Relaxed surfaces of Pb3SnAuCsRbK (P21/m)

Miller indices refer to the conventional cell with roughly a = 12.6 Å, b = 7.3 Å, c = 6.8 Å, beta = 90.0°. A slab's termination, or an adsorbate's site, needn't be the most stable one. Unless it was free, the lattice is the bulk crystal's, which may come from another functional.

A (100) slab (2 Au, 2 Cs, 2 K, 6 Pb, 2 Rb and 2 Sn atoms), relaxed in r2SCAN+rVV10:
16
Lattice="6.8139 0 0 0 7.2673 0 0 0 29.1211" pbc="T T F"
Rb 1.166 5.45 8.372
Pb 4.597 5.45 9.845
Pb 6.62 3.8 11.461
Pb 6.62 7.101 11.461
Cs 3.173 1.817 11.584
Au 2.233 5.45 11.551
Sn 4.615 5.45 13.01
K 5.828 1.817 14.503
K 1.189 5.45 14.618
Sn 2.402 1.817 16.111
Cs 3.844 5.45 17.537
Au 4.783 1.817 17.57
Pb 0.397 0.166 17.66
Pb 0.397 3.467 17.66
Pb 2.42 1.817 19.276
Rb 5.851 1.817 20.749

A (100) slab (2 Au, 2 Cs, 2 K, 6 Pb, 2 Rb and 2 Sn atoms), relaxed in r2SCAN+rVV10:
16
Lattice="6.8139 0 0 0 7.2673 0 0 0 29.1046" pbc="T T F"
K 5.799 1.817 8.317
Sn 2.294 1.817 9.779
Cs 3.671 5.45 11.112
Pb 0.256 0.166 11.275
Au 4.643 1.817 11.279
Pb 0.256 3.468 11.275
Pb 2.251 1.817 12.941
Rb 1.188 5.45 14.508
Rb 5.626 1.817 14.597
Pb 4.563 5.45 16.163
Pb 6.558 3.799 17.83
Au 2.171 5.45 17.826
Pb 6.558 7.102 17.83
Cs 3.143 1.817 17.992
Sn 4.52 5.45 19.325
K 1.015 5.45 20.788

A (110) slab (4 Au, 4 Cs, 4 K, 12 Pb, 4 Rb and 4 Sn atoms), relaxed in r2SCAN+rVV10:
32
Lattice="6.8139 0 0 -0.2027 14.5592 0 0 0 28.6391" pbc="T T F"
Cs 2.867 5.125 8.412
Rb 1.066 10.257 9.511
Pb 6.398 6.462 9.702
Pb -0.019 13.986 9.69
K 5.723 2.842 9.886
Pb 4.402 8.675 10.323
Sn 2.243 1.488 10.444
Au 2.047 7.202 11.141
Au 4.592 0.168 11.164
Pb 2.018 13.246 11.901
Sn 4.43 5.935 11.95
Pb 6.453 8.079 12.528
Pb 0.22 0.888 12.63
Rb 5.386 11.856 12.746
K 1.071 4.56 12.859
Cs 3.713 1.926 14.266
Cs 2.898 9.006 14.373
K 5.54 6.372 15.78
Rb 1.023 13.635 15.893
Pb 6.392 10.043 16.009
Pb 0.158 2.852 16.111
Sn 2.181 4.997 16.689
Pb 4.39 12.245 16.738
Au 4.564 3.73 17.498
Au 2.019 10.764 17.475
Sn 4.368 9.444 18.195
Pb 2.209 2.256 18.316
K 0.889 8.09 18.754
Pb 0.213 4.469 18.937
Pb 6.427 11.505 18.949
Rb 5.546 0.674 19.128
Cs 3.744 5.806 20.227

A (210) slab (6 Au, 6 Cs, 6 K, 18 Pb, 6 Rb and 6 Sn atoms), relaxed in r2SCAN+rVV10:
48
Lattice="6.8139 0 0 -0.2027 19.2461 0 0 0 33.1476" pbc="T T F"
Rb 0.897 17.837 8.384
Cs 2.791 12.74 8.865
Pb 4.323 16.762 9.452
Pb 6.319 14.461 9.605
Au 1.966 15.634 10.729
K 5.715 11.103 10.888
Pb 6.377 16.965 11.743
Pb 0.187 7.842 11.806
Sn 2.241 10.047 11.857
Sn 4.362 14.737 11.897
Rb 1.298 4.271 12.849
Au 4.59 9.021 12.965
Cs 2.972 18.458 13.114
K 0.993 13.737 13.234
Pb 4.644 3.073 14.103
Pb 2.217 7.876 14.143
Pb 0.209 10.188 14.11
Pb 6.658 0.778 14.231
Cs 3.71 11.742 15.343
Au 2.287 1.964 15.367
Rb 5.602 6.826 15.375
K 5.561 16.549 15.459
Pb 6.678 3.22 16.393
Sn 4.655 0.987 16.506
Sn 2.159 15.477 16.642
Pb 0.136 13.245 16.755
K 1.05 19.162 17.688
Cs 3.104 4.723 17.805
Rb 1.211 9.639 17.772
Au 4.527 14.501 17.78
Pb 0.156 15.687 18.917
Pb 6.605 6.277 19.038
Pb 4.597 8.589 19.005
Pb 2.17 13.392 19.045
K 5.821 2.728 19.914
Cs 3.639 17.253 20.033
Au 2.224 7.444 20.183
Rb 5.516 12.194 20.298
Sn 2.452 1.728 21.251
Sn 4.573 6.418 21.291
Pb 6.627 8.623 21.342
Pb 0.235 18.746 21.404
K 1.099 5.362 22.259
Au 4.848 0.831 22.418
Pb 0.495 2.003 23.543
Pb 2.288 18.949 23.696
Cs 4.023 3.725 24.282
Rb 5.715 17.874 24.764

A (010) slab (4 Au, 4 Cs, 4 K, 12 Pb, 4 Rb and 4 Sn atoms), relaxed in r2SCAN+rVV10:
32
Lattice="6.8139 0 0 -0.2027 12.6157 0 0 0 30.5337" pbc="T T F"
Pb 6.343 9.307 8.32
Rb 0.919 12.552 9.706
Cs 3.838 3.766 9.861
Pb 4.325 10.997 9.901
K 0.859 6.411 10.003
Sn 4.315 7.849 9.996
Au 1.953 9.358 10.031
Pb 6.335 9.426 11.621
Pb 0.267 3.223 11.68
Pb 2.251 1.578 13.319
Au 4.601 3.286 13.272
Sn 2.225 4.773 13.379
K 5.583 6.396 13.527
Cs 2.853 9.231 13.534
Rb 5.381 12.552 13.465
Pb 0.194 3.196 14.936
Pb 6.418 9.419 15.598
Cs 3.759 3.385 16.999
K 1.028 6.22 17.007
Rb 1.23 0.063 17.069
Sn 4.386 7.842 17.154
Pb 4.361 11.037 17.214
Au 2.01 9.33 17.262
Pb 0.276 3.19 18.912
Pb 6.344 9.392 18.853
Au 4.658 3.258 20.502
Sn 2.296 4.767 20.537
K 5.752 6.205 20.53
Pb 2.286 1.619 20.633
Cs 2.773 8.849 20.673
Rb 5.692 0.063 20.828
Pb 0.269 3.308 22.214
